Relaxed structures: Pa-3 PdAs2(100) on P21/m HfTe3(001)

2 cells of PdAs2(100) on 3 of HfTe3(001), with [010] along [100]; the film is strained by −1.8% and −1.9% in the plane and +1.4% along its normal. The learned potential PET-MAD placed the film on the substrate, for up to three pairs of terminations. DFT then relaxed up to 6 Å on each side of the interface, with the rest of the substrate held and the rest of the film rigid, and the same atoms of each slab alone.

The interface (32 As, 12 Hf, 16 Pd and 36 Te atoms), relaxed in r2SCAN+rVV10:
96
Lattice="0 5.9016 0 -11.7908 0 0 0 0 43.2" pbc="T T F"
Te -10.805 0.894 6.738
Te -6.874 0.894 6.738
Te -2.944 0.894 6.738
Te -10.809 3.73 6.769
Te -6.878 3.73 6.769
Te -2.948 3.73 6.769
Hf -8.841 2.304 8.419
Hf -4.911 2.304 8.419
Hf -0.981 2.304 8.419
Te -8.842 5.257 9.577
Te -4.912 5.257 9.577
Te -0.982 5.257 9.577
Te -10.808 2.299 10.607
Te -6.878 2.299 10.607
Te -2.948 2.299 10.607
Hf -10.808 5.257 11.756
Hf -6.878 5.257 11.756
Hf -2.948 5.257 11.756
Te -8.843 3.837 13.401
Te -4.913 3.837 13.401
Te -0.983 3.837 13.401
Te -8.843 0.747 13.456
Te -4.913 0.747 13.456
Te -0.983 0.747 13.456
Te -10.808 2.324 16.795
Te -6.878 2.324 16.795
Te -2.948 2.324 16.795
Te -10.808 5.136 16.85
Te -6.878 5.136 16.85
Te -2.948 5.136 16.85
Hf -8.843 3.716 18.495
Hf -4.913 3.716 18.495
Hf -0.983 3.716 18.495
Te -4.904 0.794 19.64
Te -8.864 0.748 19.665
Te -0.966 0.77 19.674
Te -6.869 3.718 20.643
Te -2.949 3.738 20.644
Te -10.806 3.678 20.7
Hf -6.87 0.773 21.796
Hf -2.96 0.833 21.822
Hf -10.809 0.713 21.861
Te -4.935 2.499 23.29
Te -8.786 5.046 23.339
Te -1.062 5.052 23.309
Te -8.765 2.027 23.576
Te -1.025 2.043 23.629
Te -4.901 5.485 23.576
As -7.564 4.62 25.916
As -4.53 3.005 25.951
As -10.514 3.219 25.958
As -1.541 4.661 26.045
Pd -5.301 5.304 26.514
Pd -8.297 2.406 26.628
Pd -2.284 2.397 26.585
Pd -11.171 5.383 26.798
As -3.058 0.158 27.233
As -6.018 1.646 27.233
As -8.917 0.13 27.305
As -0.05 1.773 27.321
As -8.965 3.062 28.922
As -3.06 3.079 28.886
As -6.014 4.655 28.853
As -0.117 4.658 29.009
Pd -5.326 2.369 29.573
Pd -8.262 5.349 29.615
Pd -2.394 5.362 29.606
Pd -11.223 2.377 29.655
As -4.66 0.107 30.31
As -7.58 1.716 30.338
As -1.708 1.719 30.333
As -10.516 0.125 30.376
As -10.53 3.074 31.928
As -4.634 3.074 31.928
As -7.58 4.652 31.923
As -1.684 4.652 31.923
Pd -8.27 2.392 32.648
Pd -2.375 2.392 32.648
Pd -11.218 5.336 32.649
Pd -5.323 5.336 32.649
As -8.949 0.112 33.359
As -3.054 0.112 33.359
As -6.001 1.71 33.361
As -0.106 1.71 33.361
As -8.884 3.034 35.069
As -2.989 3.034 35.069
As -5.941 4.692 35.068
As -0.046 4.692 35.068
Pd -11.189 2.353 35.612
Pd -5.294 2.353 35.612
Pd -8.247 5.375 35.611
Pd -2.352 5.375 35.611
As -10.433 0.173 36.443
As -4.538 0.173 36.443
As -7.48 1.65 36.442
As -1.585 1.65 36.442

The strained slab of Pa-3 PdAs2(100) alone (32 As and 16 Pd atoms), relaxed in r2SCAN+rVV10:
48
Lattice="0 5.9016 0 -11.7908 0 0 0 0 24" pbc="T T F"
As -10.306 3.117 6.717
As -4.411 3.117 6.717
As -7.359 4.611 6.717
As -1.463 4.611 6.717
Pd -8.136 2.414 7.582
Pd -2.24 2.413 7.582
Pd -11.084 5.315 7.582
Pd -5.188 5.315 7.582
As -8.782 0.072 8.089
As -2.887 0.072 8.089
As -11.73 1.754 8.09
As -5.834 1.754 8.09
As -8.973 3.062 9.766
As -3.077 3.062 9.766
As -6.025 4.666 9.766
As -0.129 4.666 9.766
Pd -11.224 2.376 10.483
Pd -5.328 2.376 10.483
Pd -8.276 5.351 10.481
Pd -2.381 5.351 10.481
As -10.543 0.112 11.194
As -4.648 0.112 11.194
As -7.595 1.714 11.193
As -1.7 1.714 11.193
As -10.521 3.074 12.8
As -4.626 3.074 12.8
As -7.571 4.652 12.795
As -1.676 4.652 12.795
Pd -8.262 2.392 13.52
Pd -2.366 2.392 13.52
Pd -11.21 5.336 13.521
Pd -5.314 5.336 13.521
As -8.941 0.112 14.231
As -3.046 0.112 14.231
As -5.993 1.711 14.233
As -0.098 1.711 14.233
As -8.876 3.034 15.941
As -2.981 3.034 15.941
As -5.933 4.692 15.94
As -0.037 4.692 15.94
Pd -11.181 2.353 16.484
Pd -5.286 2.353 16.484
Pd -8.239 5.375 16.483
Pd -2.344 5.375 16.483
As -10.425 0.173 17.315
As -4.53 0.173 17.315
As -7.472 1.65 17.314
As -1.577 1.65 17.314
